Relaxed structures from a DFT study of the (33-61) twin boundary in WC-type WC

They can include metastable forms and reference structures, such as a clean host or a free molecule. Learned potentials proposed many of the starting structures, and made any amorphous part.

One form of the boundary (50 C and 50 W atoms), relaxed in r2SCAN:
100
Lattice="5.0449 0 0 2.5224 8.6309 0 0 0 24.7106" pbc="T T T"
C 2.75 7.96 0.133
W 6.114 6.562 0.373
C 2.752 5.159 0.607
W 6.119 3.77 0.851
C 2.76 2.376 1.09
W 1.075 0.972 1.314
C 5.273 8.199 1.576
W 3.592 6.802 1.783
C 5.28 5.408 2.054
W 3.596 4.019 2.291
C 5.27 2.628 2.498
W 3.581 1.218 2.769
C 2.745 8.455 2.99
W 6.108 7.041 3.276
C 2.738 5.626 3.509
W 6.112 4.277 3.761
C 2.761 2.892 3.962
W 1.064 1.487 4.125
C 2.667 0.075 4.511
W 3.594 7.283 4.565
C 5.166 5.889 4.805
C 5.22 3.063 5.197
W 3.688 4.49 5.311
W 3.604 1.65 5.553
C 2.623 7.061 6.34
W 1.471 0.168 6.642
W 1.435 3.028 6.941
C 4.967 1.529 7.021
C 4.796 4.45 7.247
W 6.44 5.815 7.404
C 4.911 7.296 7.801
W 6.546 8.604 8.019
C 2.34 1.417 8.217
W 3.999 2.803 8.408
C 2.277 4.213 8.609
W 3.969 5.608 8.856
C 2.3 6.964 9.148
W 3.998 8.389 9.421
C 4.817 1.165 9.649
W 1.453 2.568 9.856
C 4.802 3.973 10.08
W 6.494 5.351 10.322
C 4.817 6.734 10.58
W 6.502 8.141 10.831
C 2.294 0.924 11.067
W 3.973 2.318 11.29
C 2.288 3.714 11.526
W 3.97 5.106 11.766
C 2.292 6.5 12.008
W 3.974 7.9 12.255
C 4.817 0.671 12.488
W 1.453 2.069 12.729
C 4.815 3.472 12.963
W 1.448 4.86 13.207
C 4.808 6.255 13.445
W 6.493 7.659 13.67
C 2.295 0.432 13.931
W 3.976 1.829 14.139
C 2.287 3.223 14.409
W 3.971 4.612 14.646
C 2.297 6.003 14.853
W 3.987 7.412 15.124
C 4.822 0.176 15.345
W 1.459 1.59 15.632
C 4.829 3.005 15.865
W 1.455 4.354 16.116
C 4.806 5.739 16.318
W 6.504 7.144 16.48
W 3.973 1.348 16.92
C 4.901 8.555 16.866
C 2.401 2.742 17.16
C 2.347 5.567 17.552
W 3.879 4.141 17.666
W 3.963 6.981 17.908
C 4.944 1.57 18.695
W 6.096 8.463 18.997
W 6.132 5.602 19.296
C 2.6 7.101 19.376
C 2.772 4.181 19.602
W 1.127 2.816 19.76
C 2.656 1.335 20.157
W 1.021 0.027 20.374
C 5.227 7.214 20.572
W 3.568 5.828 20.764
C 5.29 4.418 20.964
W 3.598 3.023 21.212
C 5.267 1.667 21.503
W 3.57 0.242 21.776
C 2.75 7.466 22.004
W 6.115 6.062 22.212
C 2.765 4.658 22.435
W 1.073 3.279 22.677
C 2.75 1.897 22.936
W 1.066 0.49 23.186
C 5.273 7.707 23.423
W 3.595 6.312 23.645
C 5.279 4.917 23.881
W 3.597 3.525 24.121
C 5.276 2.131 24.363
W 3.594 0.731 24.61

One form of the boundary (50 C and 50 W atoms), relaxed in r2SCAN:
100
Lattice="5.0449 0 0 2.5224 8.6309 0 0 0 24.6613" pbc="T T T"
C 5.769 3.034 0.089
W 4.088 1.637 0.33
C 0.727 0.242 0.562
W 6.614 7.468 0.81
C 3.246 6.066 1.051
W 1.561 4.677 1.301
C 3.244 3.291 1.528
W 1.559 1.883 1.752
C 3.255 0.473 1.995
W 4.096 7.71 2.22
C 5.784 6.32 2.506
W 4.076 4.929 2.74
C 5.759 3.545 2.971
W 4.074 2.131 3.188
C 0.705 0.737 3.424
W 6.641 7.969 3.682
C 3.264 6.54 3.942
W 1.541 5.146 4.203
C 3.201 3.825 4.428
W 1.523 2.359 4.604
C 3.186 1.031 4.751
W 4.267 8.183 4.949
C 5.831 6.736 5.398
W 4.014 5.474 5.734
C 5.689 3.928 5.851
W 3.912 2.579 6.005
C 6.771 6.489 6.491
W 3.281 7.95 7.107
C 4.371 0.844 7.262
W 1.015 2.138 7.414
C 4.392 3.485 7.828
W 5.981 4.927 7.83
C 4.357 6.29 8.032
W 5.972 7.744 8.335
C 1.813 0.503 8.606
W 3.495 1.9 8.856
C 1.815 3.329 9.064
W 3.492 4.701 9.309
C 1.799 6.104 9.527
W 3.476 7.48 9.81
C 4.308 0.24 10.034
W 0.971 1.652 10.283
C 4.332 3.055 10.531
W 6.008 4.452 10.74
C 4.317 5.836 10.978
W 6 7.239 11.221
C 1.789 0.009 11.468
W 3.481 1.405 11.709
C 1.801 2.804 11.95
W 3.482 4.2 12.185
C 1.798 5.597 12.42
W 3.479 6.994 12.66
C 6.84 8.389 12.893
W 0.953 1.163 13.141
C 4.321 2.565 13.381
W 6.007 3.953 13.631
C 4.324 5.339 13.859
W 6.009 6.748 14.083
C 4.313 8.158 14.326
W 3.471 0.921 14.551
C 1.784 2.311 14.836
W 3.491 3.702 15.07
C 1.808 5.086 15.302
W 3.493 6.499 15.518
C 6.862 7.894 15.755
W 0.927 0.661 16.012
C 4.303 2.091 16.272
W 6.027 3.484 16.534
C 4.366 4.806 16.759
W 6.044 6.272 16.934
C 4.382 7.6 17.081
W 3.3 0.448 17.28
C 1.736 1.895 17.729
W 3.553 3.157 18.065
C 1.879 4.703 18.182
W 3.655 6.052 18.336
C 0.796 2.142 18.821
W 4.287 0.681 19.437
C 3.197 7.787 19.593
W 6.553 6.493 19.745
W 1.586 3.704 20.16
C 3.175 5.146 20.159
C 3.211 2.341 20.363
W 1.595 0.887 20.665
C 5.754 8.128 20.936
W 4.072 6.731 21.187
C 5.752 5.302 21.394
W 4.075 3.93 21.639
C 5.768 2.527 21.858
W 4.091 1.151 22.14
C 3.259 8.391 22.364
W 6.597 6.979 22.614
C 3.236 5.576 22.862
W 1.559 4.179 23.071
C 3.25 2.795 23.309
W 1.567 1.392 23.551
C 5.778 8.622 23.799
W 4.086 7.226 24.04
C 5.767 5.827 24.28
W 4.085 4.43 24.516

One form of the boundary (50 C and 50 W atoms), relaxed in r2SCAN:
100
Lattice="5.0449 0 0 2.5224 8.6309 0 0 0 24.8252" pbc="T T T"
C 2.711 6.485 0.154
W 6.075 5.093 0.405
C 2.715 3.703 0.64
W 1.029 2.301 0.878
C 2.712 0.913 1.106
W 3.539 8.13 1.332
C 5.228 6.708 1.592
W 3.551 5.34 1.856
C 5.241 3.971 2.09
W 3.541 2.553 2.32
C 5.231 1.143 2.529
W 6.063 8.372 2.747
C 2.655 7.019 2.919
W 6.101 5.583 3.296
C 2.699 4.116 3.512
W 1.021 2.777 3.75
C 2.675 1.427 3.999
W 3.511 8.543 4.171
C 5.22 7.282 4.351
C 5.289 4.426 4.911
C 5.11 1.527 5.195
W 3.58 3.059 5.241
W 3.577 0.146 5.562
W 4.228 6.042 5.594
C 2.584 7.238 5.848
W 1.466 1.666 6.632
C 4.9 3.077 7.005
W 1.476 4.437 6.997
C 5.003 5.895 7.416
W 6.538 7.308 7.632
C 2.434 0.128 7.745
W 4.034 1.499 8.093
C 2.333 2.895 8.285
W 4.029 4.272 8.482
C 2.371 5.645 8.715
W 4.037 7.071 8.967
C 7.395 8.458 9.221
W 1.511 1.236 9.455
C 4.863 2.648 9.727
W 1.503 4.033 9.939
C 4.857 5.426 10.173
W 6.544 6.816 10.433
C 4.859 8.211 10.646
W 4.018 0.988 10.904
C 2.332 2.387 11.135
W 4.018 3.785 11.381
C 2.338 5.177 11.617
W 4.021 6.576 11.849
C 2.338 7.971 12.088
W 1.496 0.744 12.316
C 4.857 2.146 12.566
W 1.493 3.538 12.818
C 4.852 4.927 13.053
W 6.538 6.33 13.29
C 4.855 7.718 13.518
W 4.028 0.501 13.744
C 2.339 1.923 14.005
W 4.016 3.291 14.268
C 2.326 4.66 14.503
W 4.026 6.078 14.733
C 2.336 7.488 14.942
W 1.504 0.259 15.16
C 4.913 1.612 15.332
W 1.466 3.047 15.708
C 4.868 4.514 15.925
W 6.546 5.854 16.163
C 4.892 7.204 16.411
W 4.056 0.087 16.583
C 2.348 1.349 16.764
C 2.278 4.205 17.324
C 2.457 7.104 17.608
W 3.987 5.572 17.654
W 3.34 2.589 18.007
W 3.99 8.485 17.974
C 4.983 1.393 18.26
W 6.102 6.965 19.044
W 6.092 4.194 19.41
C 2.668 5.554 19.417
C 2.565 2.736 19.828
W 1.029 1.322 20.044
C 5.133 8.503 20.157
W 3.533 7.132 20.505
C 5.235 5.736 20.698
W 3.539 4.359 20.895
C 5.196 2.986 21.128
W 3.53 1.56 21.379
C 0.172 0.173 21.633
W 6.056 7.395 21.868
C 2.705 5.982 22.139
W 6.064 4.598 22.351
C 2.711 3.205 22.585
W 1.023 1.815 22.845
C 2.708 0.42 23.058
W 3.55 7.643 23.316
C 5.235 6.244 23.547
W 3.55 4.846 23.793
C 5.229 3.454 24.03
W 3.547 2.055 24.262
C 5.23 0.66 24.501
W 6.071 7.887 24.729

One form of the boundary (102 C and 102 W atoms), relaxed in r2SCAN:
204
Lattice="10.0898 0 0 2.5224 8.6309 0 0 0 25.0479" pbc="T T T"
W 3.61 0.701 0.117
W 8.646 0.703 0.105
C 7.813 7.93 0.34
C 2.764 7.931 0.352
W 6.132 6.528 0.588
W 11.172 6.53 0.576
C 2.765 5.128 0.826
C 7.814 5.127 0.823
W 6.133 3.737 1.072
W 11.176 3.744 1.073
C 2.768 2.351 1.31
C 7.811 2.353 1.3
W 1.084 0.945 1.535
W 6.125 0.945 1.533
C 5.288 8.176 1.785
C 10.326 8.179 1.756
W 3.61 6.771 2.003
W 8.649 6.767 1.999
C 5.301 5.368 2.273
C 10.332 5.367 2.263
W 3.609 3.988 2.52
W 8.65 3.988 2.514
C 5.281 2.591 2.744
C 10.334 2.614 2.732
W 3.586 1.199 2.982
W 8.645 1.198 2.962
C 2.765 8.443 3.196
C 7.792 8.409 3.159
W 11.174 7.021 3.409
W 6.107 7.007 3.471
C 2.752 5.591 3.707
C 7.811 5.592 3.751
W 6.132 4.225 4.001
W 11.172 4.247 3.99
C 7.809 2.846 4.207
C 2.763 2.875 4.2
W 6.065 1.403 4.411
W 1.049 1.463 4.369
C 7.775 0.062 4.565
C 2.629 0.087 4.656
W 3.635 7.221 4.787
W 8.649 7.241 4.778
C 5.242 5.854 5.028
C 10.27 5.909 5.12
C 5.227 3.027 5.511
C 10.288 3.065 5.476
W 8.709 4.42 5.53
W 3.731 4.511 5.59
C 4.919 0.017 5.737
W 3.529 1.638 5.805
W 8.696 1.64 5.817
W 11.211 7.521 6.1
C 2.907 6.463 6.575
C 7.427 7.548 6.662
W 1.337 0.121 6.982
W 6.514 0.238 7.098
W 1.384 3.02 7.295
W 6.481 3.056 7.3
C 4.912 1.64 7.382
C 9.966 1.565 7.415
C 4.853 4.488 7.59
C 9.829 4.476 7.611
W 6.465 5.876 7.713
W 11.507 5.746 7.904
C 9.989 7.275 8.101
C 4.861 7.321 8.17
W 3.97 0.026 8.371
W 9.022 0.054 8.497
C 2.291 1.441 8.567
C 7.35 1.465 8.648
W 3.977 2.843 8.765
W 9.017 2.847 8.784
C 2.294 4.183 9.015
C 7.303 4.261 8.954
W 3.979 5.643 9.218
W 9.006 5.622 9.236
C 2.291 6.994 9.55
C 7.33 6.998 9.477
W 3.979 8.416 9.791
W 9.024 8.413 9.801
C 4.805 1.198 10.023
C 9.86 1.224 10.071
W 1.443 2.589 10.241
W 6.476 2.603 10.241
C 4.796 4.007 10.448
C 9.831 3.994 10.472
W 6.485 5.386 10.682
W 11.525 5.374 10.731
C 4.807 6.764 10.944
C 9.845 6.761 10.964
W 6.489 8.175 11.196
W 11.528 8.166 11.236
C 2.287 0.947 11.44
C 7.315 0.951 11.458
W 3.962 2.349 11.663
W 9 2.351 11.681
C 2.281 3.741 11.912
C 7.312 3.751 11.905
W 3.962 5.136 12.141
W 8.999 5.136 12.151
C 2.286 6.522 12.4
C 7.32 6.531 12.385
W 3.966 7.927 12.629
W 9.002 7.929 12.641
C 4.799 0.701 12.864
C 9.848 0.7 12.876
W 1.44 2.101 13.1
W 6.48 2.103 13.112
C 4.799 3.504 13.347
C 9.847 3.503 13.35
W 1.436 4.887 13.597
W 6.479 4.893 13.596
C 4.802 6.277 13.824
C 9.844 6.28 13.834
W 6.488 7.686 14.057
W 11.528 7.686 14.059
C 2.286 0.452 14.28
C 7.324 0.455 14.309
W 3.963 1.864 14.523
W 9.003 1.86 14.527
C 2.28 3.264 14.787
C 7.311 3.263 14.797
W 3.962 4.643 15.038
W 9.003 4.643 15.044
C 2.278 6.017 15.256
C 7.331 6.04 15.268
W 3.967 7.433 15.486
W 9.026 7.432 15.506
C 4.82 0.222 15.683
C 9.848 0.188 15.72
W 1.439 1.61 15.933
W 6.505 1.624 15.995
C 9.861 3.04 16.231
C 4.801 3.039 16.275
W 1.44 4.384 16.514
W 6.48 4.406 16.525
C 4.803 5.785 16.731
C 9.849 5.756 16.724
W 6.547 7.228 16.935
W 11.564 7.168 16.893
C 4.837 8.569 17.089
C 9.984 8.544 17.18
W 3.963 1.39 17.302
W 8.978 1.41 17.311
C 2.342 2.722 17.644
C 7.37 2.777 17.552
C 2.324 5.566 17.999
C 7.385 5.604 18.035
W 8.881 4.12 18.114
W 3.903 4.211 18.053
W 3.917 6.99 18.341
W 9.083 6.992 18.329
C 7.693 8.614 18.261
W 1.401 1.11 18.624
C 9.705 2.168 19.099
C 5.185 1.083 19.186
W 11.275 8.51 19.506
W 6.098 8.393 19.622
W 6.132 5.575 19.824
W 11.228 5.61 19.819
C 7.7 6.991 19.906
C 2.646 7.065 19.939
C 7.759 4.143 20.114
C 2.783 4.155 20.135
W 6.147 2.755 20.237
W 1.106 2.885 20.428
C 2.623 1.356 20.625
C 7.751 1.31 20.694
W 8.642 8.604 20.895
W 3.59 8.577 21.021
C 10.321 7.19 21.091
C 5.263 7.166 21.172
W 3.595 5.784 21.307
W 8.635 5.787 21.289
C 5.309 4.37 21.478
C 10.318 4.448 21.539
W 8.633 2.987 21.742
W 3.606 3.009 21.76
C 5.282 1.633 22.001
C 10.321 1.636 22.074
W 3.588 0.218 22.325
W 8.633 0.215 22.315
C 7.808 7.433 22.547
C 2.752 7.407 22.595
W 6.137 6.028 22.765
W 11.169 6.042 22.765
C 2.781 4.637 22.996
C 7.816 4.624 22.971
W 6.127 3.245 23.206
W 1.087 3.257 23.255
C 2.767 1.87 23.488
C 7.805 1.867 23.468
W 6.123 0.456 23.719
W 1.084 0.465 23.76
C 5.297 7.68 23.981
C 10.326 7.683 23.963
W 3.612 6.28 24.205
W 8.65 6.282 24.187
C 5.3 4.88 24.429
C 10.332 4.89 24.436
W 3.613 3.494 24.675
W 8.65 3.495 24.665
C 5.292 2.1 24.909
C 10.327 2.109 24.924

The cleaved cell (50 C and 50 W atoms, net moment 1.4 μB), relaxed in r2SCAN:
100
Lattice="5.0449 0 0 2.5224 8.6309 0 0 0 37.7106" pbc="T T F"
C 2.327 7.364 6.985
W 1.208 0 7.172
C 4.997 1.57 7.514
W 1.376 3.003 7.674
C 4.966 4.409 7.927
W 6.463 5.821 8.077
C 4.868 7.297 8.383
W 6.488 8.627 8.563
C 2.322 1.396 8.764
W 3.99 2.797 8.978
C 2.326 4.227 9.212
W 3.995 5.597 9.455
C 2.288 6.989 9.745
W 3.98 8.388 9.978
C 4.811 1.17 10.219
W 1.464 2.56 10.438
C 4.815 3.962 10.672
W 6.502 5.356 10.922
C 4.814 6.747 11.166
W 6.494 8.148 11.411
C 2.293 0.922 11.646
W 3.973 2.315 11.87
C 2.293 3.711 12.114
W 3.975 5.106 12.352
C 2.297 6.504 12.599
W 3.975 7.901 12.838
C 4.82 0.672 13.07
W 1.454 2.068 13.315
C 4.818 3.471 13.546
W 1.453 4.86 13.794
C 4.812 6.255 14.031
W 6.496 7.66 14.254
C 2.297 0.433 14.517
W 3.979 1.83 14.723
C 2.291 3.222 14.994
W 3.975 4.612 15.232
C 2.302 6.004 15.439
W 3.991 7.413 15.71
C 4.826 0.176 15.93
W 1.463 1.59 16.216
C 4.832 3.005 16.449
W 1.46 4.354 16.703
C 4.812 5.739 16.903
W 6.508 7.144 17.064
W 3.977 1.348 17.504
C 4.905 8.557 17.451
C 2.406 2.743 17.746
C 2.354 5.567 18.137
W 3.887 4.142 18.249
W 3.969 6.981 18.492
C 4.948 1.576 19.279
W 6.101 8.465 19.582
W 6.138 5.605 19.882
C 2.606 7.104 19.961
C 2.777 4.184 20.187
W 1.133 2.819 20.344
C 2.662 1.338 20.741
W 1.027 0.03 20.96
C 5.233 7.217 21.157
W 3.574 5.831 21.349
C 5.297 4.422 21.55
W 3.605 3.026 21.795
C 5.273 1.67 22.087
W 3.576 0.245 22.36
C 2.757 7.469 22.59
W 6.121 6.066 22.798
C 2.773 4.662 23.02
W 1.08 3.283 23.262
C 2.756 1.9 23.518
W 1.073 0.492 23.771
C 5.279 7.708 24.008
W 3.602 6.317 24.232
C 5.286 4.922 24.47
W 3.604 3.528 24.701
C 5.281 2.136 24.949
W 3.6 0.732 25.19
C 2.761 7.959 25.432
W 6.124 6.565 25.676
C 2.765 5.172 25.907
W 6.131 3.775 26.15
C 2.763 2.378 26.378
W 1.075 0.976 26.611
C 5.283 8.204 26.866
W 3.6 6.818 27.108
C 5.287 5.416 27.349
W 3.599 4.019 27.576
C 5.291 2.623 27.791
W 3.589 1.212 28.034
C 2.744 8.462 28.307
W 6.116 7.061 28.587
C 2.749 5.676 28.805
W 6.125 4.264 29.049
C 2.765 2.837 29.266
W 1.047 1.468 29.451
C 2.677 0.104 29.735
W 3.669 7.283 29.897
C 5.129 5.865 30.073
W 3.689 4.452 30.366
C 5.189 3.031 30.542
W 3.705 1.707 30.725
